Relaxed structures: LiCu2TaSeS3

The S and Se atoms of LiCu2TaSeS3 were arranged in different patterns on the sites that they share. All patterns used one cell of 16 atoms with 8 of these sites, and the atoms and the lattice relaxed.

LiCu2TaSeS3 (Cm), relaxed in HSE06 (VASP):
{"group": "Cm", "cell": {"a": 7.854, "b": 8.0, "c": 6.133, "beta": 91.86}, "sites": [["Cu", "4b", 0.2511, 0.2465, 0.505], ["Li", "2a", 0.0073, 0, 0.9972], ["S", "2a", 0.2353, 0, 0.2918], ["S", "4b", 0.0047, 0.2318, 0.7175], ["Se", "2a", 0.2464, 0.5, 0.2661], ["Ta", "2a", 0.4995, 0.5, 0.4999]]}

LiCu2TaSeS3 (Cm), relaxed in r2SCAN (VASP):
{"group": "Cm", "cell": {"a": 7.763, "b": 7.897, "c": 6.093, "beta": 91.82}, "sites": [["Cu", "4b", 0.2511, 0.2461, 0.5056], ["Li", "2a", 0.0082, 0, 0.9971], ["S", "2a", 0.2401, 0, 0.291], ["S", "4b", 0.0046, 0.2368, 0.7186], ["Se", "2a", 0.2415, 0.5, 0.2639], ["Ta", "2a", 0.4989, 0.5, 0.4996]]}

LiCu2TaSeS3 (Ima2), relaxed in PBEsol (VASP):
{"group": "Ima2", "cell": {"a": 7.823, "b": 7.68, "c": 12.067}, "sites": [["Cu", "4a", 0, 0, 0.4969], ["Cu", "4a", 0, 0, 0.9975], ["Li", "4b", 0.25, 0.2298, 0.743], ["S", "4b", 0.25, 0.5005, 0.3903], ["S", "8c", 0.0105, 0.2486, 0.6043], ["Se", "4b", 0.25, 0.5042, 0.8755], ["Ta", "4b", 0.25, 0.2494, 0.9943]]}

LiCu2TaSeS3 (Ima2), relaxed in r2SCAN (VASP):
{"group": "Ima2", "cell": {"a": 7.896, "b": 7.762, "c": 12.166}, "sites": [["Cu", "4a", 0, 0, 0.4976], ["Cu", "4a", 0, 0, 0.997], ["Li", "4b", 0.25, 0.2331, 0.743], ["S", "4b", 0.25, 0.0039, 0.8897], ["S", "8c", 0.0131, 0.2489, 0.604], ["Se", "4b", 0.25, 0.502, 0.8766], ["Ta", "4b", 0.25, 0.2496, 0.9943]]}

LiCu2TaSeS3 (Imm2), relaxed in PBEsol (VASP):
{"group": "Imm2", "cell": {"a": 7.686, "b": 7.821, "c": 12.089}, "sites": [["Cu", "8e", 0.2484, 0.2456, 0.2459], ["Li", "2b", 0, 0.5, 0.5025], ["Li", "2b", 0, 0.5, 0.9979], ["S", "4c", 0.2459, 0.5, 0.8553], ["S", "4d", 0, 0.2602, 0.6386], ["S", "4d", 0, 0.2607, 0.1396], ["Se", "4c", 0.2411, 0, 0.8644], ["Ta", "2b", 0, 0.5, 0.2496], ["Ta", "2b", 0, 0.5, 0.7479]]}

LiCu2TaSeS3 (Imm2), relaxed in r2SCAN (VASP):
{"group": "Imm2", "cell": {"a": 7.77, "b": 7.892, "c": 12.177}, "sites": [["Cu", "8e", 0.2483, 0.2544, 0.2457], ["Li", "2a", 0, 0, 0.5028], ["Li", "2a", 0, 0, 0.9979], ["S", "4c", 0.2427, 0, 0.8553], ["S", "4d", 0, 0.2369, 0.1397], ["S", "4d", 0, 0.2372, 0.6388], ["Se", "4c", 0.2448, 0.5, 0.8642], ["Ta", "2a", 0, 0, 0.2495], ["Ta", "2a", 0, 0, 0.748]]}

LiCu2TaSeS3 (C2), relaxed in PBEsol (VASP):
{"group": "C2", "cell": {"a": 10.961, "b": 10.961, "c": 8.064, "beta": 131.51}, "sites": [["Cu", "2a", 0, 0.0037, 0], ["Cu", "2a", 0, 0.4979, 0], ["Cu", "4c", 0.2472, 0.2471, 0.9995], ["Li", "2b", 0, 0.5124, 0.5], ["Li", "2b", 0, 0.9929, 0.5], ["S", "4c", 0.0233, 0.1189, 0.7836], ["S", "4c", 0.0234, 0.622, 0.7878], ["S", "4c", 0.2338, 0.3762, 0.2152], ["Se", "4c", 0.2412, 0.8728, 0.241], ["Ta", "4c", 0.2486, 0.498, 0.9977]]}

LiCu2TaSeS3 (C2), relaxed in r2SCAN (VASP):
{"group": "C2", "cell": {"a": 11.071, "b": 11.071, "c": 8.142, "beta": 131.64}, "sites": [["Cu", "2a", 0, 0.0032, 0], ["Cu", "2a", 0, 0.4979, 0], ["Cu", "4c", 0.2467, 0.247, 0.9993], ["Li", "2b", 0, 0.5132, 0.5], ["Li", "2b", 0, 0.9941, 0.5], ["S", "4c", 0.0244, 0.1173, 0.7842], ["S", "4c", 0.0249, 0.6204, 0.7881], ["S", "4c", 0.2355, 0.3776, 0.2151], ["Se", "4c", 0.2427, 0.8741, 0.2402], ["Ta", "4c", 0.2487, 0.4979, 0.9979]]}
